Relaxed surfaces of Na2SbBiO6 (Pnn2)

Miller indices refer to the conventional cell with roughly a = 5.4 Å, b = 5.5 Å, c = 8.8 Å. A slab's termination, or an adsorbate's site, needn't be the most stable one. Unless it was free, the lattice is the bulk crystal's, which may come from another functional.

A (011) slab (12 Bi, 24 Na, 72 O and 12 Sb atoms), relaxed in r2SCAN with the first 44 atoms held:
120
Lattice="10.2973 0 0 0 10.9608 0 0 0 28.7778" pbc="T T F"
O 1.82 0.771 12.063
O 6.968 1.969 12.063
O 1.82 6.251 12.063
O 6.968 7.45 12.063
Na 8.211 0 12.987
Na 3.062 2.74 12.987
Na 8.211 5.48 12.987
Na 3.062 8.221 12.987
O 0.742 3.67 13.248
O 5.891 4.55 13.248
O 0.742 9.151 13.248
O 5.891 10.031 13.248
Bi 1.451 0 14.007
O 9.864 1.051 13.994
O 4.715 1.69 13.994
Bi 6.6 2.74 14.007
Bi 1.451 5.48 14.007
O 9.864 6.531 13.994
O 4.715 7.17 13.994
Bi 6.6 8.221 14.007
O 8.514 3.511 14.506
O 3.366 4.71 14.506
O 8.514 8.991 14.506
O 3.366 10.19 14.506
Sb 5.174 0 14.908
Sb 0.026 2.74 14.908
Sb 5.174 5.48 14.908
Sb 0.026 8.221 14.908
O 6.982 0.93 14.972
O 1.833 1.81 14.972
O 6.982 6.41 14.972
O 1.833 7.291 14.972
O 5.805 3.791 15.715
O 0.656 4.43 15.715
O 5.805 9.271 15.715
O 0.656 9.91 15.715
Na 8.722 0 15.921
Na 3.573 2.74 15.921
Na 8.722 5.48 15.921
Na 3.573 8.221 15.921
O 4.763 0.771 16.715
O 9.912 1.969 16.715
O 4.763 6.251 16.715
O 9.912 7.45 16.715
O 4.529 2.302 7.575
Na 6.079 4.044 7.649
Na 0.931 4.177 7.649
O 9.677 5.918 7.575
Na 5.191 0.18 8.196
Na 0.042 8.041 8.196
O 8.137 3.538 8.581
O 2.988 4.682 8.581
O 8.262 9.21 8.58
O 3.113 9.971 8.58
O 7.043 0.975 9.318
O 1.814 1.745 9.271
Bi 3.752 2.814 9.324
Bi 8.901 5.407 9.324
O 6.963 6.476 9.271
O 1.895 7.246 9.318
Bi 3.705 8.302 9.633
Bi 8.854 10.879 9.633
O 5.681 9.001 9.769
O 0.532 10.18 9.769
O 5.694 3.499 9.946
O 0.545 4.722 9.946
Sb 2.292 0.113 10.24
Sb 7.441 8.108 10.24
O 4.071 0.957 10.342
Sb 7.456 2.719 10.274
Sb 2.308 5.502 10.274
O 9.219 7.264 10.342
O 9.219 1.698 10.552
O 4.07 6.523 10.552
O 3.017 3.824 11.057
O 8.166 4.397 11.057
Na 0.693 2.81 11.186
Na 5.841 5.411 11.186
O 2.888 9.391 11.155
O 8.037 9.79 11.155
Na 5.787 0.009 11.277
Na 0.638 8.211 11.277
Na 6.012 2.751 17.645
Na 0.863 5.47 17.645
Na 5.956 8.295 17.715
Na 0.808 10.887 17.715
O 3.665 3.869 17.759
O 8.814 4.352 17.759
O 3.529 9.187 17.901
O 8.678 9.995 17.901
O 2.459 1.201 18.419
O 7.608 7.02 18.419
Bi 4.291 0.021 18.64
O 7.639 1.651 18.613
O 2.491 6.569 18.613
Bi 9.44 8.199 18.64
Bi 9.511 2.575 18.71
Bi 4.362 5.645 18.71
O 1.021 9.014 18.977
O 6.169 10.168 18.977
Sb 2.951 2.876 19.242
Sb 8.1 5.344 19.242
O 1.073 3.499 19.257
O 6.222 4.721 19.257
O 4.634 1.903 19.647
O 9.783 6.317 19.647
Sb 2.827 8.305 19.594
Sb 7.976 10.876 19.594
O 9.87 0.805 19.728
O 4.721 7.416 19.728
O 8.592 3.823 20.349
O 3.443 4.398 20.349
O 8.702 9.141 20.373
O 3.554 10.04 20.373
Na 6.576 2.549 20.781
Na 1.428 5.672 20.781
O 7.222 0.411 21.24
O 2.074 7.81 21.24
Na 5.736 9.504 21.219
Na 0.588 9.677 21.219

A (010) slab (4 Bi, 8 Na, 24 O and 4 Sb atoms), relaxed in r2SCAN:
40
Lattice="5.4804 0 0 0 8.7018 0 0 0 25.6927" pbc="T T F"
O 0.997 0.671 7.779
O 3.685 7.888 7.841
O 0.612 6.306 7.863
Na 2.726 5.873 8.464
Na 0.168 2.803 8.652
Sb 5.445 7.776 8.788
Bi 2.659 0.62 8.972
O 4.578 0.787 9.657
O 2.023 2.355 9.988
O 1.508 8.091 10.095
O 4.458 3.72 10.339
O 4.605 6.726 10.311
O 1.877 5.092 10.459
Na 0.099 1.577 11.42
Sb 2.798 3.55 11.426
Bi 0.034 5.243 11.472
Na 2.712 7.037 11.613
O 1.074 3.585 12.395
O 3.738 4.926 12.54
O 3.526 2.104 12.605
O 0.786 6.455 13.087
O 0.997 0.575 13.153
O 3.814 7.936 13.297
Na 5.452 2.686 14.08
Bi 2.775 0.892 14.221
Na 2.839 5.928 14.272
Sb 0.057 7.901 14.267
O 4.617 0.742 15.234
O 1.864 2.376 15.382
O 1.718 8.071 15.353
O 4.249 3.74 15.597
O 4.764 6.706 15.704
O 1.838 5.138 16.036
Bi 5.399 4.971 16.721
Sb 2.705 3.425 16.904
Na 2.908 7.153 17.041
Na 5.466 1.522 17.229
O 3.352 1.955 17.829
O 0.945 3.537 17.852
O 3.738 5.022 17.913

A (011) slab (6 Bi, 12 Na, 36 O and 6 Sb atoms), relaxed in r2SCAN with the first 20 atoms held:
60
Lattice="5.4804 0 0 0 10.2973 0 0 0 27.853" pbc="T T F"
Na 2.74 3.062 12.063
Na 0 8.211 12.063
O 1.81 0.742 12.323
O 0.93 5.891 12.323
Bi 0 1.451 13.082
O 3.791 4.715 13.069
Bi 2.74 6.6 13.082
O 4.43 9.864 13.069
O 0.771 3.366 13.581
O 1.969 8.514 13.581
Sb 2.74 0.026 13.984
O 3.67 1.833 14.047
Sb 0 5.174 13.984
O 4.55 6.982 14.047
O 1.051 0.656 14.79
O 1.69 5.805 14.79
Na 2.74 3.573 14.997
Na 0 8.722 14.997
O 4.71 4.763 15.79
O 3.511 9.912 15.79
Na 2.606 0.052 7.526
Na 0.134 5.201 7.526
O 0.88 2.937 7.566
O 1.861 8.086 7.566
O 3.841 1.707 8.321
O 4.379 6.855 8.321
Bi 2.733 3.63 8.456
Bi 0.007 8.779 8.456
O 0.837 0.439 8.945
O 1.903 5.588 8.945
Sb 0.016 2.202 9.296
Sb 2.724 7.35 9.296
O 4.607 3.998 9.412
O 3.614 9.147 9.412
O 1.73 2.84 10.088
O 1.01 7.989 10.088
Na 2.793 0.615 10.403
Na 5.428 5.763 10.403
O 4.735 1.794 11.093
O 3.485 6.943 11.093
Na 0.032 0.814 16.76
Na 2.709 5.962 16.76
O 1.742 3.609 16.932
O 0.999 8.758 16.932
O 4.341 2.512 17.516
O 3.88 7.66 17.516
Bi 5.427 4.33 17.768
Bi 2.793 9.478 17.768
O 1.923 1.058 18.146
O 0.817 6.207 18.146
Sb 2.682 2.885 18.555
Sb 0.058 8.034 18.555
O 3.584 4.722 18.709
O 4.637 9.87 18.709
O 0.978 3.46 19.411
O 1.762 8.609 19.411
Na 0.04 1.334 19.962
Na 2.7 6.482 19.962
O 3.416 2.215 20.194
O 4.804 7.364 20.194

A (110) slab (6 Bi, 12 Na, 36 O and 6 Sb atoms), relaxed in r2SCAN with the first 20 atoms held:
60
Lattice="7.7683 0 0 0 8.7018 0 0 0 25.5726" pbc="T T F"
O 5.834 5.093 11.294
O 6.334 2.157 11.397
O 6.425 8.052 11.713
Sb 0.036 0.844 11.773
Na 3.92 1.602 11.773
Sb 3.92 5.195 11.773
Na 0.036 5.953 11.773
O 1.415 8.052 11.834
O 1.506 2.157 12.149
O 2.006 5.093 12.252
O 3.987 3.702 13.152
O 4.302 6.508 13.242
O 4.408 0.742 13.741
O 7.334 0.742 13.689
Na 5.871 2.738 13.715
Bi 1.987 3.508 13.715
Na 1.987 7.089 13.715
Bi 5.871 7.859 13.715
O 7.439 6.508 14.189
O 7.755 3.702 14.279
O 1.314 5.266 6.887
O 2.888 2.146 7.387
Na 3.668 6.016 7.354
O 5.325 8.238 7.514
Na 7.409 0.696 7.74
O 2.523 8.014 7.891
Sb 4.029 0.821 7.962
Sb 0.062 5.289 8.207
O 5.914 5.15 8.252
O 5.644 2.047 8.417
O 0.15 3.817 9.438
O 0.295 6.728 9.446
Na 2.03 2.657 9.547
Na 5.641 7.278 9.718
O 3.638 0.623 9.892
O 0.577 0.805 9.853
Bi 5.842 3.476 9.854
Bi 2.053 7.921 9.877
O 3.503 6.447 10.283
O 3.841 3.683 10.394
O 1.96 5.112 15.169
O 2.508 2.225 15.335
O 2.506 8.131 15.587
Sb 3.93 0.842 15.651
Na 0.158 1.571 15.692
Sb 0.044 5.188 15.657
Na 3.936 6.018 15.675
O 5.281 8.017 15.73
O 5.452 2.111 15.961
O 5.866 5.05 16.067
O 0.068 3.662 17.036
O 0.333 6.53 17.057
Bi 5.785 3.518 17.457
O 3.565 0.817 17.593
Bi 1.926 7.914 17.579
Na 6.394 7.972 17.633
Na 1.998 2.709 17.699
O 0.529 0.643 17.827
O 3.352 5.008 17.946
O 3.539 6.289 18.233

A (112) slab (8 Bi, 16 Na, 48 O and 8 Sb atoms), relaxed in r2SCAN with the first 32 atoms held:
80
Lattice="7.7683 0 0 -0.0357 11.6648 0 0 0 26.2032" pbc="T T F"
O 1.932 1.532 11.418
O 7.404 3.246 11.622
Na 1.951 3.995 11.656
Na 1.933 9.827 11.656
Sb 0.018 1.288 11.843
Sb 0 7.121 11.843
O 0.049 10.921 11.877
O 5.872 0.894 12.133
Bi 5.835 4.57 12.169
Bi 5.817 10.402 12.169
Na 3.902 1.854 12.348
Na 3.884 7.686 12.348
O 6.298 8.351 12.437
O 3.817 10.171 12.718
O 1.47 7.85 12.998
O 4.372 5.735 13.244
O 7.298 5.769 13.205
O 2.523 3.461 13.701
O 0.4 1.29 13.813
O 5.281 3.38 13.791
O 5.798 10.61 14.316
O 3.537 0.66 14.52
Na 5.853 1.408 14.554
Na 5.835 7.241 14.554
Sb 3.902 4.534 14.741
Sb 3.884 10.367 14.741
O 3.951 8.335 14.775
O 1.97 9.972 15.031
Bi 1.969 1.983 15.066
Bi 1.951 7.815 15.066
Na 0.018 5.1 15.246
Na 0 10.932 15.246
O 5.874 9.937 7.341
O 4.744 10.828 7.517
O 2.536 8.691 7.883
O 5.45 8.732 8.006
O 0.499 6.27 8.085
Na 5.954 1.286 8.258
O 5.658 3.867 8.306
Na 5.963 6.483 8.309
O 3.941 1.868 8.782
O 3.598 5.795 8.773
Sb 3.862 9.641 8.968
Sb 3.956 3.932 9.077
O 1.993 3.458 9.171
Bi 1.883 7.121 9.192
Na 7.499 10.111 9.239
Na 7.69 4.429 9.325
Bi 2.072 1.328 9.387
O 2.39 10.953 9.397
O 0.026 1.071 9.648
O 5.273 10.463 10.141
O 3.391 8.309 10.303
O 0.455 8.348 10.367
O 6.363 5.995 10.756
O 4.247 3.745 10.99
O 1.412 5.998 10.958
O 2.438 5.793 15.357
O 7.723 7.512 15.712
O 5.262 5.309 15.946
O 0.245 2.999 15.987
O 3.424 3.149 16.082
O 1.547 0.839 16.741
O 4.236 10.513 16.661
O 6.715 0.302 16.993
O 2.011 8.078 17.199
Na 3.928 6.953 17.355
Na 2.127 10.443 17.449
Sb 7.718 1.877 17.555
O 5.868 8.248 17.633
Sb 0.057 7.912 17.662
Bi 5.795 4.739 18.042
O 5.96 2.615 18.067
Bi 5.752 10.377 18.148
Na 3.41 2.51 18.227
O 0.115 9.772 18.189
O 3.905 4.831 18.678
O 0.165 6.412 18.745
O 1.042 2.56 18.911
Na 1.693 4.809 19.027

A (011) slab (8 Bi, 16 Na, 48 O and 8 Sb atoms), relaxed in r2SCAN with the first 24 atoms held:
80
Lattice="10.2973 0 0 0 10.9608 0 0 0 24.1252" pbc="T T F"
O 4.038 0.93 9.055
O 9.186 1.81 9.055
O 4.038 6.41 9.055
O 9.186 7.291 9.055
O 2.861 3.791 9.797
O 8.009 4.43 9.797
O 2.861 9.271 9.797
O 8.009 9.91 9.797
Na 5.778 0 10.004
Na 0.63 2.74 10.004
Na 5.778 5.48 10.004
Na 0.63 8.221 10.004
O 1.82 0.771 10.798
O 6.968 1.969 10.798
O 1.82 6.251 10.798
O 6.968 7.45 10.798
Na 8.211 0 11.723
Na 3.062 2.74 11.723
Na 8.211 5.48 11.723
Na 3.062 8.221 11.723
O 0.742 3.67 11.983
O 5.891 4.55 11.983
O 0.742 9.151 11.983
O 5.891 10.031 11.983
O 4.485 2.338 6.326
O 9.634 5.883 6.326
Na 0.744 4.004 6.46
Na 5.893 4.216 6.459
Na 5.133 0.203 6.903
Na 10.281 8.018 6.903
O 7.955 3.618 7.292
O 2.806 4.603 7.292
O 8.232 9.244 7.254
O 3.084 9.936 7.253
O 6.951 1 8.037
O 1.765 1.684 7.996
O 6.913 6.536 7.997
O 1.803 7.221 8.038
Bi 3.658 2.794 8.066
Bi 8.807 5.427 8.065
Bi 3.669 8.239 8.257
Bi 8.818 10.942 8.257
O 5.633 8.996 8.518
O 0.485 10.185 8.518
O 5.558 3.52 8.764
O 0.41 4.7 8.764
Sb 2.269 0.058 8.971
Sb 7.341 2.747 8.979
Sb 2.192 5.473 8.979
Sb 7.418 8.163 8.971
O 9.844 1.107 12.638
O 4.695 7.113 12.638
O 4.713 1.698 12.697
O 9.862 6.522 12.698
Bi 6.558 2.664 12.795
Bi 1.409 5.556 12.795
Bi 6.588 8.225 12.756
Bi 1.44 10.957 12.756
O 8.491 9.026 12.992
O 3.343 10.155 12.994
O 8.441 3.491 13.369
O 3.293 4.729 13.371
Sb 0.002 2.78 13.484
Sb 5.151 5.44 13.484
Sb 10.267 8.271 13.664
Sb 5.118 10.911 13.663
O 6.956 0.897 13.811
O 1.807 7.324 13.81
O 1.716 1.832 13.862
O 6.864 6.389 13.862
O 5.638 3.874 14.524
O 0.489 4.346 14.525
O 5.881 9.213 14.471
O 0.732 9.969 14.47
Na 3.664 2.551 14.899
Na 8.813 5.67 14.9
O 4.316 0.414 15.296
O 9.464 7.807 15.296
Na 2.922 9.468 15.273
Na 8.072 9.717 15.271

A (011) slab (8 Bi, 16 Na, 48 O and 8 Sb atoms), relaxed in r2SCAN with the first 22 atoms held:
80
Lattice="10.2973 0 0 0 10.9608 0 0 0 24.1252" pbc="T T F"
O 4.485 2.338 6.328
O 9.634 5.883 6.328
Na 0.744 4.004 6.461
Na 5.893 4.216 6.46
Na 5.133 0.203 6.904
Na 10.281 8.018 6.905
O 7.955 3.618 7.294
O 2.806 4.603 7.294
O 8.232 9.244 7.255
O 3.084 9.936 7.255
O 6.951 1 8.039
O 1.765 1.684 7.997
O 6.913 6.536 7.998
O 1.803 7.221 8.04
Bi 3.658 2.794 8.067
Bi 8.807 5.427 8.067
Bi 3.669 8.239 8.259
Bi 8.818 10.942 8.258
O 5.633 8.996 8.52
O 0.485 10.185 8.52
O 5.558 3.52 8.765
O 0.41 4.7 8.766
Sb 2.259 0.058 8.965
Sb 7.348 2.735 8.984
Sb 2.199 5.485 8.984
Sb 7.408 8.163 8.965
O 4.022 0.925 9.062
O 9.187 1.797 9.082
O 4.038 6.423 9.082
O 9.171 7.295 9.062
Na 0.677 2.748 9.838
O 2.918 3.821 9.785
O 8.067 4.399 9.785
Na 5.825 5.472 9.838
O 2.847 9.317 9.822
O 7.995 9.864 9.822
Na 0.607 8.223 9.995
Na 5.756 10.959 9.994
O 1.745 0.814 10.742
O 6.894 7.407 10.742
O 7.047 1.88 10.794
O 1.898 6.341 10.795
Na 3.061 2.736 11.683
Na 8.211 5.484 11.683
O 0.738 3.873 11.763
O 5.885 4.347 11.762
Na 2.979 8.302 11.828
Na 8.129 10.878 11.828
O 0.576 9.201 11.95
O 5.725 9.981 11.949
O 9.79 1.19 12.497
O 4.641 7.029 12.496
O 4.703 1.643 12.639
O 9.852 6.578 12.639
Bi 1.333 0.036 12.687
Bi 6.573 2.57 12.744
Bi 1.425 5.65 12.745
Bi 6.481 8.184 12.686
O 8.364 8.99 13.014
O 3.216 10.19 13.013
Sb 0.007 2.89 13.246
Sb 5.155 5.329 13.245
O 8.427 3.509 13.281
O 3.278 4.711 13.283
Sb 10.179 8.303 13.643
Sb 5.03 10.878 13.642
O 1.69 1.919 13.667
O 6.838 6.3 13.666
O 6.918 0.803 13.785
O 1.769 7.417 13.785
O 5.648 3.816 14.364
O 0.499 4.404 14.365
O 5.753 9.141 14.419
O 0.606 10.04 14.42
Na 3.628 2.556 14.811
Na 8.776 5.664 14.811
O 4.266 0.415 15.281
O 9.415 7.804 15.281
Na 2.789 9.502 15.26
Na 7.936 9.677 15.261

A (011) slab with H added as an adsorbate (8 Bi, 1 H, 16 Na, 48 O and 8 Sb atoms), relaxed in r2SCAN with the first 22 atoms held:
81
Lattice="10.2973 0 0 0 10.9608 0 0 0 24.1252" pbc="T T F"
O 4.485 2.338 6.328
O 9.634 5.883 6.328
Na 0.744 4.004 6.461
Na 5.893 4.216 6.46
Na 5.133 0.203 6.904
Na 10.281 8.018 6.905
O 7.955 3.618 7.294
O 2.806 4.603 7.294
O 8.232 9.244 7.255
O 3.084 9.936 7.255
O 6.951 1 8.039
O 1.765 1.684 7.997
O 6.913 6.536 7.998
O 1.803 7.221 8.04
Bi 3.658 2.794 8.067
Bi 8.807 5.427 8.067
Bi 3.669 8.239 8.259
Bi 8.818 10.942 8.258
O 5.633 8.996 8.52
O 0.485 10.185 8.52
O 5.558 3.52 8.765
O 0.41 4.7 8.766
Sb 2.258 0.044 8.946
Sb 7.403 8.178 8.935
Sb 7.344 2.732 8.982
Sb 2.198 5.491 8.98
O 4.007 0.942 9.098
O 9.145 7.274 9.117
O 9.123 1.785 9.227
O 3.993 6.431 9.196
Na 0.67 2.739 9.821
O 2.897 3.818 9.783
O 8.042 4.405 9.786
Na 5.828 5.47 9.785
O 2.861 9.327 9.827
O 7.994 9.855 9.828
Na 5.765 10.928 9.93
Na 0.595 8.253 9.977
O 1.763 0.777 10.792
O 6.95 1.904 10.822
O 1.865 6.347 10.816
O 6.815 7.427 10.75
Na 3.047 2.694 11.629
Na 8.201 5.554 11.623
Na 8.127 0.001 11.746
O 0.718 3.844 11.766
O 5.813 4.428 11.758
Na 2.973 8.317 11.761
O 5.697 9.996 11.93
O 0.676 9.145 11.991
O 9.77 1.188 12.546
Bi 1.32 0.027 12.739
Bi 6.57 2.643 12.748
Bi 1.392 5.637 12.725
O 9.821 6.582 12.661
Bi 6.522 8.227 12.681
O 4.641 1.701 12.759
O 4.56 7.194 12.831
O 8.381 9.058 12.954
O 3.244 10.2 13.235
Sb -0.001 2.888 13.266
O 8.433 3.541 13.336
O 3.27 4.748 13.302
Sb 5.134 5.39 13.262
O 6.859 6.342 13.615
Sb 5.063 10.93 13.582
O 1.684 1.913 13.699
Sb 10.169 8.295 13.66
O 6.902 0.82 13.778
O 1.718 7.367 13.856
O 5.654 3.905 14.396
O 0.52 4.402 14.375
O 0.451 10.077 14.416
O 5.736 9.276 14.474
Na 3.555 2.763 14.722
Na 3.472 8.424 14.712
Na 8.763 5.664 14.776
Na 8.16 9.973 15.096
O 4.427 0.7 15.345
O 9.317 7.827 15.263
H 4.836 0.232 16.078

A (011) slab with H added as an adsorbate (8 Bi, 1 H, 16 Na, 48 O and 8 Sb atoms, net moment 1 μB), relaxed in r2SCAN with the first 30 atoms held:
81
Lattice="10.2973 0 0 0 10.9608 0 0 0 24.1252" pbc="T T F"
O 4.316 0.414 6.328
O 9.464 7.807 6.328
Na 2.922 9.468 6.35
Na 8.072 9.717 6.353
Na 3.664 2.551 6.725
Na 8.813 5.67 6.723
O 5.638 3.874 7.099
O 0.489 4.346 7.099
O 5.881 9.213 7.153
O 0.732 9.969 7.154
O 6.956 0.897 7.812
O 1.716 1.832 7.761
O 6.864 6.389 7.762
O 1.807 7.324 7.813
Sb 10.267 8.271 7.96
Sb 5.118 10.911 7.961
Sb 0.002 2.78 8.139
Sb 5.151 5.44 8.139
O 8.441 3.491 8.254
O 3.293 4.729 8.253
O 8.491 9.026 8.631
O 3.343 10.155 8.63
Bi 6.558 2.664 8.829
Bi 1.409 5.556 8.829
O 4.713 1.698 8.927
O 9.862 6.522 8.926
Bi 6.588 8.225 8.868
Bi 1.44 10.957 8.868
O 9.844 1.107 8.985
O 4.695 7.113 8.985
O 0.695 9.158 9.625
O 5.849 10.02 9.631
O 0.756 3.732 9.674
O 5.919 4.495 9.666
Na 2.97 8.223 9.69
Na 3.006 2.75 9.772
Na 8.214 5.46 9.871
Na 8.203 10.926 9.878
O 7.024 1.933 10.745
O 1.761 0.833 10.818
O 1.892 6.284 10.761
O 6.924 7.414 10.832
Na 5.891 5.463 11.635
Na 0.57 8.204 11.567
O 2.856 9.331 11.618
Na 5.845 10.947 11.59
Na 0.61 2.735 11.682
O 2.933 3.786 11.691
O 8.141 4.369 11.786
O 8.009 9.852 11.887
O 9.142 1.717 12.429
O 4.093 6.371 12.431
O 4.04 0.848 12.468
Sb 2.279 5.444 12.541
O 9.188 7.21 12.515
Sb 2.221 0.022 12.591
Sb 7.411 2.688 12.571
Sb 7.431 8.117 12.659
O 5.591 3.497 12.751
O 0.532 4.667 12.872
O 0.523 10.129 13.013
Bi 3.657 8.239 13.133
O 5.607 8.944 13.073
Bi 3.736 2.724 13.333
O 6.835 1.056 13.55
Bi 8.865 5.368 13.527
O 1.874 7.159 13.516
Bi 8.81 10.9 13.53
O 1.869 1.698 13.626
O 6.927 6.44 13.58
O 3.025 4.503 14.225
O 3.069 9.885 14.225
O 7.897 3.617 14.28
O 8.102 8.986 14.385
Na 5.172 10.827 14.538
Na 0.013 7.973 14.64
Na 5.771 4.797 14.725
H 5.643 2.103 14.834
Na 0.904 4.015 15.117
O 4.727 2.226 15.158
O 9.723 5.822 15.255

A (011) slab with H added as an adsorbate (8 Bi, 1 H, 16 Na, 48 O and 8 Sb atoms, net moment 1 μB), relaxed in r2SCAN with the first 30 atoms held:
81
Lattice="10.2973 0 0 0 10.9608 0 0 0 24.1252" pbc="T T F"
O 4.316 0.414 6.328
O 9.464 7.807 6.328
Na 2.922 9.468 6.35
Na 8.072 9.717 6.353
Na 3.664 2.551 6.725
Na 8.813 5.67 6.723
O 5.638 3.874 7.099
O 0.489 4.346 7.099
O 5.881 9.213 7.153
O 0.732 9.969 7.154
O 6.956 0.897 7.812
O 1.716 1.832 7.761
O 6.864 6.389 7.762
O 1.807 7.324 7.813
Sb 10.267 8.271 7.96
Sb 5.118 10.911 7.961
Sb 0.002 2.78 8.139
Sb 5.151 5.44 8.139
O 8.441 3.491 8.254
O 3.293 4.729 8.253
O 8.491 9.026 8.631
O 3.343 10.155 8.63
Bi 6.558 2.664 8.829
Bi 1.409 5.556 8.829
O 4.713 1.698 8.927
O 9.862 6.522 8.926
Bi 6.588 8.225 8.868
Bi 1.44 10.957 8.868
O 9.844 1.107 8.985
O 4.695 7.113 8.985
O 0.71 9.167 9.643
O 5.836 10.019 9.626
Na 8.121 0.003 9.697
O 0.776 3.721 9.664
O 5.901 4.485 9.677
Na 8.142 5.487 9.757
Na 3.068 2.775 9.862
Na 3.142 8.286 10.034
O 1.873 6.295 10.729
O 6.995 1.93 10.769
O 6.919 7.38 10.8
O 1.786 0.788 10.85
Na 0.753 2.771 11.64
Na 0.745 8.264 11.633
O 8.041 9.852 11.613
Na 5.703 10.952 11.567
O 8.096 4.421 11.658
Na 5.749 5.471 11.707
O 3.026 3.869 11.774
O 2.912 9.357 12.163
O 9.239 1.792 12.311
O 3.986 6.544 12.397
O 9.205 7.369 12.421
O 4.046 1.029 12.523
Sb 7.469 2.762 12.519
Sb 2.278 5.55 12.55
Sb 7.388 8.201 12.569
Sb 2.274 0.169 12.695
O 0.469 4.711 12.736
O 5.731 3.542 12.942
O 5.702 9.038 12.991
O 0.492 10.255 13.135
Bi 8.834 10.929 13.137
Bi 8.911 5.493 13.282
Bi 3.745 2.881 13.522
O 1.68 7.142 13.529
O 7.08 1.079 13.56
O 1.768 1.871 13.574
O 7.045 6.52 13.595
Bi 3.77 8.137 13.712
O 8.253 3.686 14.19
O 8.252 9.279 14.222
O 2.835 4.64 14.268
Na 5.244 0.193 14.531
Na 0.037 8.249 14.553
O 2.874 10.498 14.582
Na 0.731 3.649 14.787
O 9.904 5.985 15.102
H 2.693 0.269 15.184
Na 6.181 3.882 15.227
O 4.509 2.291 15.266

A (011) slab with H added as an adsorbate (8 Bi, 1 H, 16 Na, 48 O and 8 Sb atoms, net moment 1 μB), relaxed in r2SCAN with the first 22 atoms held:
81
Lattice="10.2973 0 0 0 10.9608 0 0 0 24.1252" pbc="T T F"
O 4.485 2.338 6.328
O 9.634 5.883 6.328
Na 0.744 4.004 6.461
Na 5.893 4.216 6.46
Na 5.133 0.203 6.904
Na 10.281 8.018 6.905
O 7.955 3.618 7.294
O 2.806 4.603 7.294
O 8.232 9.244 7.255
O 3.084 9.936 7.255
O 6.951 1 8.039
O 1.765 1.684 7.997
O 6.913 6.536 7.998
O 1.803 7.221 8.04
Bi 3.658 2.794 8.067
Bi 8.807 5.427 8.067
Bi 3.669 8.239 8.259
Bi 8.818 10.942 8.258
O 5.633 8.996 8.52
O 0.485 10.185 8.52
O 5.558 3.52 8.765
O 0.41 4.7 8.766
Sb 2.255 0.06 8.972
Sb 7.349 2.731 8.978
Sb 2.198 5.485 8.986
Sb 7.41 8.166 8.954
O 4.017 0.93 9.09
O 9.206 1.801 9.058
O 4.039 6.425 9.085
O 9.169 7.292 9.071
O 2.913 3.818 9.792
O 8.065 4.399 9.788
O 2.855 9.32 9.828
O 7.998 9.861 9.82
Na 0.68 2.757 9.869
Na 5.821 5.47 9.858
Na 0.602 8.233 9.999
Na 5.748 10.943 10.046
O 7.027 1.855 10.738
O 6.888 7.444 10.744
O 1.737 0.807 10.759
O 1.883 6.355 10.787
Na 3.2 2.698 11.68
Na 8.236 5.522 11.67
O 0.722 3.891 11.789
O 5.872 4.359 11.787
Na 2.954 8.276 11.814
Na 8.239 10.837 11.798
O 0.515 9.23 11.959
O 5.893 10.12 12.108
O 4.653 7.041 12.471
O 9.788 1.221 12.596
Bi 1.328 0.037 12.709
O 9.863 6.584 12.671
Bi 6.475 8.19 12.698
O 4.783 1.585 12.829
Bi 6.659 2.609 12.754
Bi 1.45 5.665 12.75
O 3.218 10.155 12.992
O 8.343 8.997 13.108
O 3.289 4.728 13.23
Sb 0.086 2.92 13.318
Sb 5.162 5.35 13.267
O 8.558 3.569 13.522
O 6.867 6.323 13.647
O 1.76 1.912 13.659
Sb 10.178 8.305 13.673
O 1.783 7.451 13.778
Sb 4.955 10.793 13.777
O 6.835 0.622 14.411
O 0.662 4.436 14.41
O 0.63 10.029 14.442
O 5.608 3.903 14.451
O 5.6 9.003 14.453
Na 3.636 2.566 14.848
Na 8.814 5.641 14.814
H 6.568 1.085 15.221
O 9.458 7.774 15.326
Na 2.738 9.32 15.256
O 4.142 0.339 15.391
Na 7.833 9.45 15.372

A (011) slab with H added as an adsorbate (8 Bi, 1 H, 16 Na, 48 O and 8 Sb atoms, net moment 1 μB), relaxed in r2SCAN with the first 30 atoms held:
81
Lattice="10.2973 0 0 0 10.9608 0 0 0 24.1252" pbc="T T F"
O 4.316 0.414 6.328
O 9.464 7.807 6.328
Na 2.922 9.468 6.35
Na 8.072 9.717 6.353
Na 3.664 2.551 6.725
Na 8.813 5.67 6.723
O 5.638 3.874 7.099
O 0.489 4.346 7.099
O 5.881 9.213 7.153
O 0.732 9.969 7.154
O 6.956 0.897 7.812
O 1.716 1.832 7.761
O 6.864 6.389 7.762
O 1.807 7.324 7.813
Sb 10.267 8.271 7.96
Sb 5.118 10.911 7.961
Sb 0.002 2.78 8.139
Sb 5.151 5.44 8.139
O 8.441 3.491 8.254
O 3.293 4.729 8.253
O 8.491 9.026 8.631
O 3.343 10.155 8.63
Bi 6.558 2.664 8.829
Bi 1.409 5.556 8.829
O 4.713 1.698 8.927
O 9.862 6.522 8.926
Bi 6.588 8.225 8.868
Bi 1.44 10.957 8.868
O 9.844 1.107 8.985
O 4.695 7.113 8.985
O 0.699 9.163 9.632
O 5.843 10.022 9.626
Na 8.121 -0.001 9.695
O 0.773 3.725 9.666
O 5.904 4.487 9.676
Na 8.151 5.476 9.77
Na 3.065 2.761 9.871
Na 3.056 8.255 9.882
O 1.872 6.284 10.746
O 1.777 0.806 10.835
O 7.027 1.934 10.764
O 6.909 7.382 10.817
Na 5.722 0.008 11.57
Na 0.753 2.76 11.638
Na 0.706 8.236 11.594
O 8.01 9.843 11.62
O 8.094 4.429 11.686
Na 5.764 5.471 11.696
O 3.013 3.855 11.787
O 2.869 9.334 11.891
O 9.244 1.824 12.382
O 3.998 6.516 12.412
O 4.049 1.017 12.509
Sb 7.447 2.768 12.534
O 9.196 7.364 12.455
Sb 2.275 5.534 12.568
Sb 7.377 8.19 12.588
Sb 2.292 0.109 12.66
O 0.46 4.717 12.759
O 5.705 3.547 12.899
O 5.681 9.047 13.019
O 0.474 10.234 13.09
Bi 8.818 10.932 13.132
Bi 8.898 5.492 13.328
O 7.046 1.062 13.534
Bi 3.731 2.852 13.532
O 1.697 7.163 13.549
Bi 3.668 8.28 13.532
O 1.786 1.786 13.581
O 7.03 6.514 13.621
O 8.217 3.697 14.216
O 8.231 9.284 14.222
O 2.769 4.607 14.279
O 2.971 10.198 14.385
Na 0.031 8.35 14.547
Na 5.172 0.234 14.631
Na 0.632 3.425 14.725
H 0.496 6.105 14.851
Na 6.107 4.11 15.158
O 9.871 5.997 15.156
O 4.571 2.376 15.262
